Relaxed point defects in Ca2Li2SbAs (Pmc21)

Each is one defect in a periodic cell, named by the atoms that it adds and removes. Nearby atoms may have rearranged, and its site needn't be the most stable one. Unless it was free, the lattice is the bulk crystal's, which may come from another functional.

Ca in place of one Sb atom (As8Ca17Li16Sb7, charge -1), relaxed in r2SCAN+rVV10:
48
Lattice="0 8.133 -7.4188 0 -8.133 -7.4188 -8.8898 0 -7.4188" pbc="T T T"
Ca -8.879 1.316 -18.948
Ca -6.477 -0.664 -18.75
Ca -8.885 -3.66 -18.542
As -6.758 2.806 -16.943
Sb -4.369 -1.28 -16.58
Li -8.881 1.51 -16.189
Li -6.681 -2.704 -15.942
Ca -6.53 0.362 -14.985
Ca -2.119 0.524 -14.918
Ca -4.486 3.682 -14.878
Ca -8.879 -4.478 -14.693
Li -4.392 -1.578 -13.763
Li -8.876 -1.495 -13.787
As -2.259 -3.024 -13.177
As -6.637 -2.742 -13.215
As -6.627 5.133 -13.176
Sb -8.886 1.243 -13.006
Sb -4.433 1.255 -12.871
Li -6.574 -5.263 -12.489
Li -2.289 2.869 -12.514
Li -6.669 2.655 -12.234
Ca -2.415 -0.692 -11.368
Ca -6.666 -0.438 -11.329
Ca -4.423 4.399 -11.15
Ca -4.465 -3.75 -11.133
Li -4.432 -6.626 -10
Li -4.451 1.51 -10.003
Li -8.887 1.573 -10.03
As -2.116 2.809 -9.517
As -2.22 -5.239 -9.447
As -6.666 2.897 -9.448
Sb 0 -1.158 -9.268
Sb -4.505 -1.279 -9.163
Sb -8.887 -1.185 -9.154
Li -6.703 -2.667 -8.521
Li -2.213 -2.715 -8.539
Li -2.191 5.452 -8.547
Ca -2.352 0.347 -7.556
Ca -6.759 0.509 -7.479
Ca -4.4 3.667 -7.462
Ca -0.018 3.862 -7.323
Li -4.507 -1.571 -6.317
Li -0.015 6.627 -6.16
As -2.263 -2.763 -5.788
Sb -4.45 1.249 -5.446
Li -2.208 2.636 -4.804
Ca -2.22 -0.462 -3.919
Ca -0.005 -3.584 -3.722

Ca in place of one Sb atom (As8Ca17Li16Sb7, charge -3), loosely relaxed in r2SCAN+rVV10:
48
Lattice="0 8.133 -7.4188 0 -8.133 -7.4188 -8.8898 0 -7.4188" pbc="T T T"
Ca -8.78 1.228 -19.122
Ca -6.457 -0.692 -18.781
As -6.718 2.826 -16.928
Sb -8.88 -1.127 -16.69
Sb -4.358 -1.275 -16.574
Li -8.889 1.556 -16.349
Li -6.701 -2.695 -15.926
Ca -6.557 0.398 -14.993
Ca -2.077 0.537 -14.904
Ca -4.462 3.659 -14.855
Ca -8.861 -4.615 -14.637
Li -4.398 -1.565 -13.751
As -2.253 -2.999 -13.167
As -6.651 -2.739 -13.221
As -6.636 5.106 -13.175
Sb -4.451 1.248 -12.859
Li -6.529 -5.213 -12.382
Li -2.295 2.825 -12.415
Li -6.689 2.646 -12.203
Ca -2.387 -0.601 -11.349
Ca -6.684 -0.453 -11.342
Ca -4.43 4.407 -11.162
Ca -4.424 -3.705 -11.109
Ca -0.006 -3.638 -11.131
Li -4.434 -6.595 -10.021
Li -4.476 1.542 -9.995
Li -8.882 1.586 -9.97
As -2.227 -5.222 -9.452
As -2.153 2.808 -9.512
As -6.66 2.931 -9.448
Sb -4.507 -1.261 -9.153
Li -2.183 5.428 -8.557
Li -6.699 -2.69 -8.509
Li -2.185 -2.697 -8.512
Ca -2.35 0.412 -7.552
Ca -6.802 0.514 -7.486
Ca -4.423 3.677 -7.442
Ca -0.029 3.826 -7.305
Li -0.019 -1.545 -6.407
Li -4.521 -1.574 -6.341
Li -0.012 6.603 -6.204
As -2.266 -2.796 -5.803
Sb -0.007 1.23 -5.557
Sb -4.477 1.262 -5.451
Li -2.226 2.64 -4.797
Ca -2.218 -0.476 -3.945
Ca -0.015 -3.607 -3.745
Sb -0.012 -1.24 -1.748

Ca in place of one Sb atom (As8Ca17Li16Sb7, charge +2, atomic moments summing to 0.3 μB), loosely relaxed in r2SCAN+rVV10:
48
Lattice="0 8.133 -7.4188 0 -8.133 -7.4188 -8.8898 0 -7.4188" pbc="T T T"
Ca -6.445 -0.767 -18.726
Ca -8.885 1.362 -18.65
As -6.784 2.798 -16.922
Sb -8.884 -1.194 -16.689
Sb -4.356 -1.321 -16.581
Li -6.657 -2.72 -15.951
Li -8.886 1.467 -15.934
Ca -6.479 0.33 -14.967
Ca -2.163 0.504 -15.002
Ca -4.477 3.7 -14.88
Ca -8.883 -4.422 -14.787
Ca -8.888 3.898 -14.736
Li -4.366 -1.597 -13.755
Li -8.869 -1.48 -13.789
As -2.25 -3.005 -13.172
As -6.636 -2.76 -13.213
As -6.652 5.159 -13.175
Sb -8.888 1.24 -13.018
Sb -4.333 1.277 -12.862
Li -6.683 -5.236 -12.488
Li -2.194 2.878 -12.478
Li -6.658 2.663 -12.239
Ca -2.438 -0.764 -11.331
Ca -6.661 -0.433 -11.331
Ca -4.5 -3.78 -11.142
Ca -0.004 -3.747 -11.125
Ca -8.874 -3.473 -11.14
Ca -4.383 4.341 -11.143
Li -4.467 -6.646 -10.008
Li -4.423 1.485 -10.005
As -2.096 2.795 -9.514
As -2.227 -5.261 -9.444
As -6.662 2.869 -9.442
Sb -4.523 -1.313 -9.165
Li -6.712 -2.7 -8.523
Li -2.229 -2.72 -8.537
Li -2.183 5.426 -8.518
Ca -2.39 0.319 -7.554
Ca -6.728 0.48 -7.583
Ca -4.409 3.677 -7.464
Li -4.501 -1.581 -6.318
Li -0.03 6.645 -6.15
As -2.223 -2.783 -5.802
Sb -4.558 1.218 -5.449
Li -2.245 2.637 -4.825
Ca -2.217 -0.454 -3.913
Li -0.003 1.545 -2.602
Sb -0.003 -1.174 -1.699

Ca in place of one Sb atom (As8Ca17Li16Sb7, charge +4, atomic moments summing to 0.2 μB), loosely relaxed in r2SCAN+rVV10:
48
Lattice="0 8.133 -7.4188 0 -8.133 -7.4188 -8.8898 0 -7.4188" pbc="T T T"
Ca -6.386 -0.773 -18.715
Ca -8.887 -3.751 -18.573
As -6.803 2.813 -16.944
Sb -8.888 -1.173 -16.751
Sb -4.366 -1.325 -16.576
Li -6.657 -2.713 -15.962
Li -8.888 1.432 -15.796
Ca -2.281 0.501 -15.106
Ca -6.464 0.346 -14.991
Ca -4.455 3.701 -14.879
Li -4.392 -1.617 -13.753
Li -8.874 -1.489 -13.801
As -2.225 -2.954 -13.181
As -6.693 -2.864 -13.207
As -6.66 5.189 -13.183
Sb -8.884 1.22 -13.018
Sb -4.328 1.243 -12.877
Li -6.58 -5.278 -12.366
Li -2.307 2.878 -12.352
Li -6.658 2.658 -12.254
Ca -2.5 -0.774 -11.304
Ca -6.658 -0.453 -11.349
Ca -4.447 -3.769 -11.134
Ca -8.877 -3.375 -11.085
Ca -4.444 4.365 -11.122
Ca -0.01 1.418 -11.009
Li -8.889 1.546 -10.05
Li -4.471 -6.634 -10.036
Li -4.422 1.5 -10.033
As -2.223 -5.255 -9.466
As -2.093 2.817 -9.517
As -6.666 2.878 -9.459
Sb -4.518 -1.329 -9.162
Sb -8.887 -1.123 -9.064
Li -2.232 -2.715 -8.552
Li -6.707 -2.695 -8.506
Li -2.188 5.44 -8.506
Ca -6.609 0.484 -7.678
Ca -2.411 0.332 -7.575
Ca -0.004 -4.392 -7.488
Ca -4.431 3.692 -7.459
Ca 0 3.891 -7.326
Li -4.475 -1.612 -6.319
Li 0.001 6.58 -6.24
As -2.173 -2.867 -5.798
Sb -4.549 1.206 -5.459
Li -2.225 2.648 -4.843
Ca -2.22 -0.465 -3.919

Ca in place of one Sb atom (As8Ca17Li16Sb7, charge -2, atomic moments summing to 0.3 μB), loosely relaxed in r2SCAN+rVV10:
48
Lattice="0 8.133 -7.4188 0 -8.133 -7.4188 -8.8898 0 -7.4188" pbc="T T T"
Ca -8.826 1.291 -19.123
Ca -6.48 -0.673 -18.759
As -6.731 2.812 -16.933
Sb -4.361 -1.272 -16.568
Li -8.881 1.538 -16.342
Li -6.698 -2.698 -15.919
Ca -6.557 0.389 -14.991
Ca -2.036 0.562 -14.905
Ca -4.468 3.668 -14.872
Ca -8.874 -4.594 -14.665
Li -4.394 -1.559 -13.756
As -2.263 -3.009 -13.169
As -6.633 -2.756 -13.208
As -6.627 5.126 -13.188
Sb -4.447 1.248 -12.878
Li -6.549 -5.24 -12.416
Li -2.3 2.839 -12.425
Li -6.679 2.659 -12.218
Ca -2.391 -0.635 -11.36
Ca -6.69 -0.453 -11.331
Ca -4.42 4.401 -11.156
Ca -4.446 -3.732 -11.122
Ca -0.005 -3.641 -11.119
Li -4.433 -6.618 -10.015
Li -4.47 1.524 -10.005
Li -8.885 1.595 -9.95
As -2.252 -5.212 -9.47
As -2.143 2.804 -9.499
As -6.639 2.944 -9.468
Sb -0.001 -1.143 -9.258
Sb -4.509 -1.268 -9.155
Sb -8.887 -1.224 -9.166
Li -6.699 -2.683 -8.518
Li -2.196 -2.704 -8.511
Li -2.184 5.442 -8.548
Ca -2.337 0.389 -7.567
Ca -6.839 0.539 -7.481
Ca -4.414 3.675 -7.456
Ca -0.02 3.836 -7.321
Li -0.001 -1.54 -6.381
Li -4.506 -1.571 -6.332
Li -0.011 6.599 -6.184
As -2.267 -2.8 -5.786
Sb -0.003 1.234 -5.557
Sb -4.464 1.238 -5.457
Li -2.221 2.636 -4.798
Ca -2.205 -0.485 -3.92
Ca -0.015 -3.603 -3.713

One interstitial Li atom (As16Ca32Li33Sb16, charge +1), relaxed in r2SCAN+rVV10:
97
Lattice="-8.8898 8.133 7.4188 -8.8898 8.133 -7.4188 -8.8898 -8.133 7.4188" pbc="T T T"
Ca -11.112 7.619 -3.882
Ca -13.313 4.429 -3.659
Ca -8.908 4.428 -3.66
Li -13.328 9.672 -2.547
As -11.112 2.917 -1.988
As -6.697 2.886 -1.983
Sb -13.343 6.912 -1.708
Sb -8.885 6.912 -1.709
Li -15.56 5.464 -1.027
Li -11.114 5.482 -1.028
Li -6.667 5.464 -1.029
Li -15.567 13.602 -1.033
Ca -15.561 0.503 -0.156
Ca -11.111 0.534 -0.163
Ca -6.66 0.505 -0.155
Ca -2.22 0.519 -0.155
Ca -15.572 8.615 -0.167
Ca -11.11 8.653 -0.14
Ca -13.336 3.731 0.04
Ca -8.889 3.733 0.036
Ca -17.791 11.839 0.04
Ca -17.759 3.696 0.053
Ca -4.466 3.696 0.053
Ca -13.342 11.839 0.062
Li -17.798 14.729 1.136
Li -17.793 6.58 1.184
Li -13.342 6.606 1.154
Li -8.881 6.606 1.153
As -15.565 5.232 1.723
As -11.111 5.249 1.714
As -6.659 5.23 1.723
As -15.601 13.36 1.703
As -20.001 5.199 1.855
Sb -17.777 1.226 2.001
Sb -4.441 1.226 2.002
Sb -13.349 1.267 1.983
Sb -8.871 1.268 1.983
Sb -17.811 9.33 1.98
Sb -13.341 9.378 2.009
Li -11.111 2.739 2.627
Li -15.637 10.745 2.6
Li -19.999 2.653 2.713
Li -15.567 2.68 2.678
Li -6.653 2.68 2.678
Li -20 10.795 2.676
Ca -15.566 -0.494 3.54
Ca -6.659 -0.493 3.541
Ca -11.113 -0.264 3.506
Ca -15.569 7.625 3.548
Ca -11.112 7.632 3.534
Ca -20.004 7.625 3.576
Ca -13.608 -3.799 3.686
Ca -8.615 -3.797 3.688
Ca -22.227 4.42 3.789
Ca -17.774 4.419 3.787
Ca -13.343 4.434 3.753
Ca -8.879 4.435 3.754
Li -11.112 -2.883 4.523
Li -17.785 1.539 4.872
Li -13.36 1.556 4.855
Li -8.865 1.556 4.855
Li -22.21 9.668 4.86
Li -17.793 9.668 4.86
Li -13.334 9.66 4.869
As -6.635 -5.248 5.436
As -15.557 2.901 5.448
As -11.112 2.894 5.398
As -6.667 2.899 5.447
As -11.113 -5.202 5.475
As -20.001 2.922 5.477
Sb -13.274 -1.301 5.67
Sb -8.954 -1.297 5.673
Sb -22.222 6.905 5.739
Sb -17.787 6.904 5.739
Sb -13.335 6.911 5.698
Sb -8.893 6.913 5.699
Li -20.004 5.481 6.441
Li -15.549 5.47 6.386
Li -11.112 5.473 6.37
Li -11.113 -2.547 6.852
Ca -11.111 0.56 7.239
Ca -15.539 0.482 7.252
Ca -17.775 3.706 7.482
Ca -13.323 3.708 7.457
Li -13.323 -1.553 8.601
Li -22.217 6.604 8.608
Li -17.785 6.604 8.609
Li -13.314 6.596 8.555
As -15.511 5.227 9.121
As -11.111 5.211 9.133
As -20.002 5.263 9.298
Sb -17.766 1.246 9.429
Sb -13.299 1.197 9.399
Li -15.474 2.613 10.019
Li -20 2.716 10.158
Ca -15.547 -0.509 10.967
Li -17.78 1.529 12.288

Ca in place of one Li atom (As16Ca33Li31Sb16, charge +1), relaxed in r2SCAN+rVV10:
96
Lattice="-8.8898 8.133 7.4188 -8.8898 8.133 -7.4188 -8.8898 -8.133 7.4188" pbc="T T T"
Ca -11.12 7.597 -3.863
Ca -8.89 4.415 -3.665
Ca -13.353 4.426 -3.65
Li -13.323 9.669 -2.573
As -11.121 2.887 -1.988
As -6.659 2.887 -1.988
Sb -13.35 6.906 -1.706
Sb -8.891 6.879 -1.706
Li -15.55 5.442 -1.041
Li -11.121 5.458 -1.032
Li -6.66 5.458 -1.032
Li -15.551 13.605 -1.022
Ca -11.109 0.498 -0.159
Ca -6.668 0.499 -0.159
Ca -11.109 8.618 -0.156
Ca -15.487 8.753 -0.213
Ca -15.553 0.479 -0.145
Ca -2.225 0.48 -0.146
Ca -17.779 3.554 0.006
Ca -8.89 3.71 0.044
Ca -17.78 11.901 0.021
Ca -13.312 3.682 0.062
Ca -4.468 3.683 0.06
Ca -13.316 11.858 0.056
Li -13.333 6.589 1.146
Li -8.889 6.583 1.146
Li -17.779 14.728 1.168
Ca -17.779 6.619 1.271
As -11.112 5.219 1.719
As -6.667 5.22 1.719
As -15.547 13.359 1.725
As -15.483 5.137 1.778
Sb -17.778 1.2 2.031
Sb -13.327 1.206 2.001
Sb -8.889 1.221 1.987
Sb -4.451 1.207 2
Sb -13.323 9.367 2.001
Sb -17.778 9.494 2.015
Li -20.023 2.619 2.718
Li -15.533 2.619 2.719
Li -11.106 2.662 2.667
Li -6.672 2.663 2.666
Li -20.035 10.842 2.687
Li -15.523 10.842 2.687
Ca -11.117 -0.509 3.522
Ca -6.663 -0.508 3.521
Ca -11.11 7.611 3.548
Ca -15.55 -0.537 3.556
Ca -20.089 7.695 3.624
Ca -15.471 7.695 3.624
Ca -8.89 4.441 3.747
Ca -13.316 -3.707 3.769
Ca -8.889 -3.722 3.76
Ca -22.256 4.412 3.78
Ca -13.302 4.412 3.78
Ca -17.779 4.297 3.864
Li -13.346 1.535 4.846
Li -8.89 1.566 4.838
Li -17.78 1.475 4.898
Li -22.256 9.681 4.877
Li -17.78 9.68 4.878
Li -13.303 9.682 4.877
As -11.105 -5.237 5.445
As -6.674 -5.238 5.445
As -11.114 2.936 5.418
As -6.666 2.936 5.418
As -20.002 2.889 5.461
As -15.557 2.888 5.462
Sb -17.78 6.898 5.649
Sb -13.321 -1.227 5.713
Sb -8.891 -1.203 5.688
Sb -22.232 6.899 5.725
Sb -13.329 6.899 5.726
Sb -8.891 6.901 5.718
Li -11.12 -2.69 6.38
Li -19.991 5.462 6.39
Li -15.568 5.462 6.391
Li -11.119 5.472 6.398
Ca -11.181 0.619 7.206
Ca -15.558 0.484 7.263
Ca -17.779 3.685 7.497
Ca -13.354 3.725 7.476
Li -13.335 -1.544 8.565
Li -22.217 6.588 8.578
Li -17.779 6.581 8.558
Li -13.341 6.588 8.578
As -19.991 5.213 9.148
As -15.567 5.214 9.148
As -11.122 5.226 9.144
As -11.185 -2.995 9.196
Sb -17.778 1.208 9.423
Sb -13.344 1.234 9.42
Li -19.992 2.655 10.1
Li -15.565 2.656 10.1
Ca -15.56 -0.522 10.967
Li -17.78 1.511 12.257

Sb in place of one Li atom (As16Ca32Li31Sb17, charge +3, atomic moments summing to 0.5 μB), relaxed in r2SCAN+rVV10:
96
Lattice="-8.8898 8.133 7.4188 -8.8898 8.133 -7.4188 -8.8898 -8.133 7.4188" pbc="T T T"
Ca -11.112 7.62 -3.878
Ca -8.874 4.454 -3.674
Ca -13.255 4.384 -3.62
Li -13.328 9.679 -2.569
As -11.099 2.902 -1.986
As -6.669 2.944 -2.01
Sb -13.342 6.893 -1.737
Sb -8.887 6.925 -1.721
Li -15.558 5.469 -1.061
Li -11.107 5.473 -1.037
Li -6.669 5.475 -1.043
Li -15.558 13.611 -1.041
Ca -15.558 0.525 -0.174
Ca -6.668 0.676 -0.152
Ca -15.558 8.633 -0.181
Ca -11.136 8.598 -0.177
Ca -11.165 0.57 -0.13
Ca -2.172 0.57 -0.13
Ca -17.777 3.725 0.039
Ca -13.34 3.725 0.038
Ca -8.894 3.737 0.044
Ca -4.442 3.737 0.044
Ca -17.748 11.826 0.045
Ca -13.369 11.826 0.045
Li -17.773 6.589 1.13
Li -13.343 6.589 1.13
Li -8.891 6.585 1.138
Li -17.772 14.727 1.135
As -15.557 5.225 1.748
As -11.113 5.224 1.714
As -6.668 5.236 1.714
As -15.558 13.35 1.698
Sb -8.891 1.226 1.978
Sb -4.446 1.226 1.977
Sb -17.766 1.253 2.021
Sb -13.35 1.253 2.02
Sb -17.782 9.34 1.996
Sb -13.335 9.34 1.997
Li -15.558 2.701 2.608
Li -20.028 2.659 2.662
Li -11.089 2.659 2.662
Li -6.668 2.693 2.669
Li -19.972 10.774 2.7
Li -15.558 10.808 2.653
Ca -15.559 -0.541 3.519
Ca -11.115 -0.513 3.542
Ca -20.053 7.632 3.48
Ca -11.064 7.631 3.48
Ca -15.558 7.659 3.47
Ca -6.668 -0.414 3.58
Ca -13.353 -3.679 3.745
Ca -17.844 4.404 3.688
Ca -13.272 4.405 3.69
Ca -8.972 -3.749 3.799
Ca -22.237 4.437 3.758
Ca -8.879 4.437 3.758
Li -8.899 1.546 4.85
Li -17.761 9.751 4.818
Li -13.356 9.751 4.818
Li -17.855 1.515 4.852
Li -13.263 1.515 4.852
Li -22.229 9.664 4.86
As -11.128 -5.23 5.432
As -6.669 -5.195 5.396
As -15.559 2.838 5.404
As -20.018 2.915 5.426
As -11.099 2.915 5.426
As -6.669 2.895 5.413
Sb -13.34 -1.208 5.698
Sb -8.885 -1.24 5.681
Sb -22.203 6.929 5.708
Sb -8.913 6.929 5.708
Sb -17.82 6.958 5.689
Sb -13.296 6.959 5.689
Li -11.12 -2.66 6.382
Li -20.045 5.467 6.399
Li -11.071 5.468 6.399
Sb -15.558 5.374 6.49
Ca -11.091 0.465 7.242
Ca -15.558 0.439 7.305
Ca -18.02 3.592 7.525
Ca -13.097 3.593 7.525
Li -13.336 -1.548 8.556
Li -22.234 6.594 8.554
Li -17.841 6.615 8.629
Li -13.275 6.615 8.628
As -11.114 -2.908 9.133
As -20.01 5.209 9.139
As -11.106 5.209 9.139
As -15.558 5.203 9.202
Sb -17.782 1.21 9.423
Sb -13.334 1.211 9.423
Li -20.034 2.64 10.12
Li -15.558 2.623 10.113
Ca -15.558 -0.524 10.97
Li -17.778 1.531 12.278

Sb in place of one Li atom (As16Ca32Li31Sb17, charge +2), relaxed in r2SCAN+rVV10:
96
Lattice="-8.8898 8.133 7.4188 -8.8898 8.133 -7.4188 -8.8898 -8.133 7.4188" pbc="T T T"
Ca -11.116 7.602 -3.867
Ca -13.349 4.436 -3.655
Ca -8.885 4.448 -3.67
Li -13.315 9.673 -2.557
As -11.107 2.894 -1.985
As -6.668 2.893 -1.987
Sb -13.343 6.914 -1.691
Sb -8.886 6.904 -1.703
Li -15.519 5.422 -1.052
Li -11.102 5.47 -1.029
Li -6.672 5.47 -1.029
Li -15.54 13.612 -1.031
Ca -11.106 0.495 -0.158
Ca -6.669 0.493 -0.161
Ca -11.103 8.643 -0.161
Ca -15.503 8.758 -0.183
Ca -15.543 0.474 -0.146
Ca -2.229 0.472 -0.147
Ca -13.264 3.66 0.025
Ca -4.51 3.662 0.023
Ca -17.777 11.925 0.029
Ca -8.888 3.693 0.063
Ca -13.313 11.868 0.067
Li -13.301 6.598 1.134
Li -8.886 6.589 1.14
Li -17.775 14.738 1.163
Sb -17.777 6.559 1.253
As -15.461 5.104 1.726
As -11.115 5.204 1.721
As -6.657 5.203 1.721
As -15.538 13.37 1.722
Sb -17.776 1.201 2.025
Sb -13.327 1.23 2.001
Sb -8.886 1.166 2.045
Sb -4.444 1.228 2
Sb -13.331 9.361 2
Sb -17.775 9.566 2.03
Li -20 2.596 2.738
Li -15.553 2.597 2.739
Li -11.096 2.655 2.673
Li -6.674 2.653 2.674
Li -20.045 10.856 2.698
Li -15.506 10.858 2.697
Ca -11.165 -0.498 3.542
Ca -6.609 -0.5 3.543
Ca -11.111 7.613 3.538
Ca -15.544 -0.531 3.552
Ca -20.009 7.678 3.571
Ca -15.545 7.68 3.573
Ca -8.883 4.439 3.733
Ca -13.314 -3.695 3.767
Ca -8.887 -3.748 3.757
Ca -22.276 4.395 3.799
Ca -13.276 4.394 3.795
Ca -17.776 4.344 3.852
Li -17.776 1.5 4.889
Li -13.349 1.541 4.862
Li -8.887 1.598 4.875
Li -22.233 9.673 4.859
Li -17.779 9.699 4.877
Li -13.32 9.674 4.859
As -11.103 -5.231 5.443
As -6.671 -5.231 5.443
As -19.997 2.916 5.447
As -15.556 2.916 5.447
As -11.112 2.929 5.424
As -6.662 2.93 5.423
Sb -13.32 -1.219 5.729
Sb -8.886 -1.185 5.732
Sb -22.211 6.908 5.701
Sb -17.777 6.917 5.662
Sb -13.343 6.908 5.7
Sb -8.886 6.901 5.71
Li -11.144 -2.71 6.369
Li -19.99 5.474 6.384
Li -15.562 5.473 6.383
Li -11.124 5.479 6.388
Ca -11.16 0.626 7.238
Ca -15.56 0.511 7.259
Ca -8.887 -4.606 7.39
Ca -17.776 3.707 7.483
Ca -13.349 3.733 7.489
Li -13.362 -1.537 8.552
Li -22.215 6.601 8.568
Li -17.777 6.583 8.581
Li -13.337 6.601 8.568
As -11.202 -3.033 9.145
As -11.123 5.236 9.141
As -19.985 5.233 9.164
As -15.568 5.232 9.165
Sb -17.777 1.224 9.421
Sb -13.332 1.227 9.42
Li -19.999 2.658 10.098
Li -15.554 2.657 10.099
Ca -15.553 -0.52 10.956
Li -17.776 1.497 12.254

As in place of one Li atom (As17Ca32Li31Sb16, charge +2), relaxed in r2SCAN+rVV10:
96
Lattice="-8.8898 8.133 7.4188 -8.8898 8.133 -7.4188 -8.8898 -8.133 7.4188" pbc="T T T"
Ca -11.113 7.615 -3.879
Ca -13.337 4.434 -3.666
Ca -8.888 4.463 -3.657
Li -13.316 9.678 -2.563
As -11.101 2.9 -1.994
As -6.676 2.899 -1.995
Sb -13.339 6.914 -1.703
Sb -8.889 6.921 -1.708
Li -15.533 5.439 -1.078
Li -11.1 5.479 -1.036
Li -6.678 5.478 -1.036
Li -15.547 13.612 -1.036
Ca -15.548 0.492 -0.17
Ca -11.115 0.497 -0.163
Ca -6.663 0.498 -0.161
Ca -2.23 0.491 -0.168
Ca -15.497 8.725 -0.175
Ca -11.101 8.662 -0.167
Ca -13.276 3.681 0.007
Ca -4.502 3.68 0.008
Ca -17.779 11.897 0.021
Ca -8.889 3.697 0.055
Ca -13.322 11.865 0.057
As -17.776 6.542 1.119
Li -13.309 6.614 1.128
Li -8.888 6.599 1.138
Li -17.778 14.733 1.148
As -15.564 5.204 1.706
As -11.126 5.209 1.717
As -6.652 5.208 1.717
As -15.557 13.359 1.719
Sb -17.778 1.217 1.999
Sb -13.341 1.249 1.991
Sb -8.89 1.185 2.034
Sb -4.437 1.248 1.991
Sb -17.779 9.443 2
Sb -13.334 9.363 1.995
Li -19.987 2.629 2.711
Li -15.57 2.628 2.71
Li -11.103 2.663 2.667
Li -6.677 2.663 2.667
Li -20.029 10.833 2.684
Li -15.529 10.835 2.682
Ca -15.555 -0.519 3.54
Ca -11.172 -0.482 3.525
Ca -6.606 -0.482 3.523
Ca -11.11 7.616 3.531
Ca -20.003 7.666 3.562
Ca -15.555 7.67 3.563
Ca -8.889 -3.746 3.737
Ca -8.889 4.444 3.748
Ca -13.33 -3.7 3.752
Ca -22.277 4.4 3.799
Ca -17.779 4.396 3.817
Ca -13.28 4.401 3.8
Li -17.779 1.528 4.866
Li -13.353 1.546 4.855
Li -8.889 1.591 4.865
Li -22.23 9.675 4.851
Li -17.78 9.691 4.871
Li -13.327 9.676 4.851
As -11.107 -5.22 5.439
As -6.673 -5.219 5.44
As -19.997 2.931 5.429
As -15.56 2.932 5.429
As -11.114 2.924 5.425
As -6.665 2.924 5.424
Sb -13.33 -1.218 5.715
Sb -8.889 -1.191 5.706
Sb -22.215 6.909 5.689
Sb -17.78 6.919 5.682
Sb -13.344 6.909 5.69
Sb -8.889 6.909 5.706
Li -11.137 -2.694 6.343
Li -19.996 5.479 6.389
Li -15.562 5.48 6.389
Li -11.121 5.48 6.385
Ca -11.17 0.59 7.244
Ca -15.566 0.529 7.25
Ca -8.89 -4.557 7.407
Ca -17.779 3.713 7.482
Ca -13.347 3.733 7.476
Li -13.358 -1.521 8.546
Li -22.228 6.602 8.556
Li -17.779 6.593 8.577
Li -13.328 6.603 8.557
As -11.107 -2.934 9.125
As -11.111 5.226 9.139
As -19.997 5.238 9.158
As -15.56 5.237 9.158
Sb -17.778 1.235 9.417
Sb -13.333 1.231 9.414
Li -20.006 2.664 10.092
Li -15.551 2.664 10.092
Ca -15.558 -0.519 10.949
Li -17.779 1.514 12.252

One As vacancy (As15Ca32Li32Sb16, charge +3), relaxed in r2SCAN+rVV10:
95
Lattice="-8.8898 8.133 7.4188 -8.8898 8.133 -7.4188 -8.8898 -8.133 7.4188" pbc="T T T"
Ca -11.166 7.585 -3.892
Ca -8.877 4.422 -3.667
Ca -13.337 4.409 -3.627
Li -13.337 9.684 -2.57
As -11.099 2.911 -1.978
As -6.667 2.923 -1.997
Sb -13.347 6.908 -1.71
Sb -8.882 6.945 -1.73
Li -6.667 5.41 -1.132
Li -11.099 5.492 -1.052
Li -15.557 5.468 -1.014
Li -15.557 13.621 -1.03
Ca -15.556 0.504 -0.177
Ca -11.111 0.524 -0.153
Ca -2.223 0.523 -0.153
Ca -6.666 0.607 -0.168
Ca -11.128 8.647 -0.151
Ca -15.556 8.682 -0.174
Ca -13.289 3.731 0.007
Ca -8.886 3.727 0.041
Ca -4.448 3.726 0.042
Ca -17.757 11.85 0.062
Ca -13.356 11.851 0.062
Li -17.768 6.624 1.132
Li -13.344 6.624 1.131
Li -8.969 6.585 1.174
Li -17.766 14.738 1.153
As -11.093 5.245 1.702
As -6.666 5.324 1.691
As -15.556 13.353 1.706
As -15.556 5.221 1.798
Sb -8.876 1.24 1.995
Sb -4.456 1.24 1.995
Sb -17.774 9.364 2.001
Sb -13.339 9.363 2.001
Sb -17.759 1.28 2.062
Sb -13.352 1.281 2.062
Li -15.556 2.749 2.228
Li -20.048 2.662 2.652
Li -11.064 2.662 2.653
Li -6.666 2.699 2.674
Li -19.982 10.8 2.709
Li -15.556 10.794 2.673
Ca -15.558 -0.569 3.498
Ca -11.058 -0.547 3.526
Ca -6.667 -0.514 3.532
Ca -20.001 7.668 3.549
Ca -11.113 7.667 3.549
Ca -17.954 4.498 3.63
Ca -13.158 4.497 3.63
Ca -15.557 7.622 3.558
Ca -13.347 -3.711 3.752
Ca -8.885 -3.724 3.791
Ca -22.246 4.469 3.761
Ca -8.866 4.469 3.76
Li -18.05 1.416 4.795
Li -13.063 1.416 4.795
Li -8.886 1.551 4.849
Li -22.222 9.686 4.866
Li -17.769 9.679 4.851
Li -13.345 9.679 4.851
As -11.125 -5.221 5.442
As -6.667 2.941 5.417
As -19.961 2.952 5.442
As -11.153 2.95 5.442
As -6.668 -5.22 5.45
Sb -13.342 -1.188 5.688
Sb -8.878 -1.224 5.709
Sb -22.22 6.945 5.723
Sb -17.77 6.86 5.721
Sb -13.345 6.859 5.72
Sb -8.894 6.944 5.723
Li -11.125 -2.641 6.368
Li -20.043 5.514 6.385
Li -11.072 5.513 6.383
Li -15.557 5.729 6.639
Ca -11.094 0.514 7.267
Ca -8.935 -4.402 7.427
Ca -15.556 0.105 7.518
Ca -17.991 3.798 7.625
Ca -13.124 3.798 7.623
Li -13.254 -1.547 8.592
Li -22.236 6.606 8.572
Li -17.771 6.64 8.578
Li -13.341 6.64 8.578
As -11.13 -2.888 9.121
As -15.556 5.144 9.095
As -20.027 5.242 9.161
As -11.087 5.242 9.16
Sb -17.781 1.25 9.401
Sb -13.331 1.25 9.401
Li -20.021 2.665 10.131
Li -15.556 2.656 10.077
Ca -15.557 -0.467 11.024
Li -17.782 1.552 12.285
